Relaxed structures from a DFT study of the gas-phase oxidative addition Ni(PF3)3 + HI → NiHI(PF3)3

They can include metastable forms and fragments. Learned potentials proposed many of the starting structures.

A free molecule (9 F, 1 H, 1 I, 1 Ni and 3 P atoms, singlet), relaxed in ωB97X-D3(BJ):
15
pbc="F F F"
Ni 0.013 -0.008 0.001
F -0.753 -3.076 0.087
P -0.84 -1.737 0.872
F -0.3 -2.213 2.249
F -2.365 -1.759 1.201
F 0.117 -1.019 -2.997
P -0.024 0.242 -2.099
F 1.062 1.141 -2.753
F -1.282 0.869 -2.775
F -0.346 2.684 1.67
P 0.669 1.582 1.233
F 1.799 2.507 0.703
F 1.255 1.239 2.631
H -1.294 0.582 0.036
I 2.289 -1.034 -0.058

An intermediate (9 F, 1 H, 1 I, 1 Ni and 3 P atoms, singlet), relaxed in ωB97X-D3(BJ):
15
pbc="F F F"
Ni 0.384 -0.235 0.064
F -1.322 0.919 -2.362
P -0.04 0.118 -1.972
F 1 0.907 -2.823
F -0.231 -1.107 -2.915
F -1.85 -0.969 2.193
P -1.192 -1.387 0.838
F -0.95 -2.894 1.162
F -2.503 -1.54 -0.004
F 0.207 2.927 0.211
P 0.637 1.636 0.984
F 2.068 2.091 1.41
F -0.103 1.932 2.328
I 2.554 -1.533 -0.197
H 1.341 -0.862 1.084

The reactants' complex (9 F, 1 H, 1 I, 1 Ni and 3 P atoms, singlet), relaxed in ωB97X-D3(BJ):
15
pbc="F F F"
Ni 0.193 -0.102 0.117
F 1.294 1.509 2.617
P 0.386 1.575 1.334
F -0.883 2.201 2.01
F 0.966 2.904 0.738
F -2.047 -2.31 0.404
P -1.753 -0.811 0.016
F -2.887 -0.155 0.877
F -2.515 -0.801 -1.354
F 0.394 -0.464 -3.041
P 1.036 0.194 -1.769
F 1.137 1.654 -2.33
F 2.52 -0.246 -2.044
I 1.595 -1.956 1.241
H 0.563 -3.193 1.184

The reactants' complex (9 F, 1 H, 1 I, 1 Ni and 3 P atoms, singlet), relaxed in ωB97X-V:
15
pbc="F F F"
Ni 0.204 -0.112 0.107
F 1.286 1.499 2.631
P 0.389 1.564 1.343
F -0.888 2.181 2.009
F 0.966 2.897 0.755
F -2.068 -2.29 0.474
P -1.752 -0.821 0.008
F -2.892 -0.103 0.806
F -2.488 -0.882 -1.373
F 0.358 -0.393 -3.066
P 1.035 0.213 -1.788
F 1.162 1.684 -2.309
F 2.502 -0.252 -2.097
I 1.631 -1.993 1.211
H 0.555 -3.191 1.288
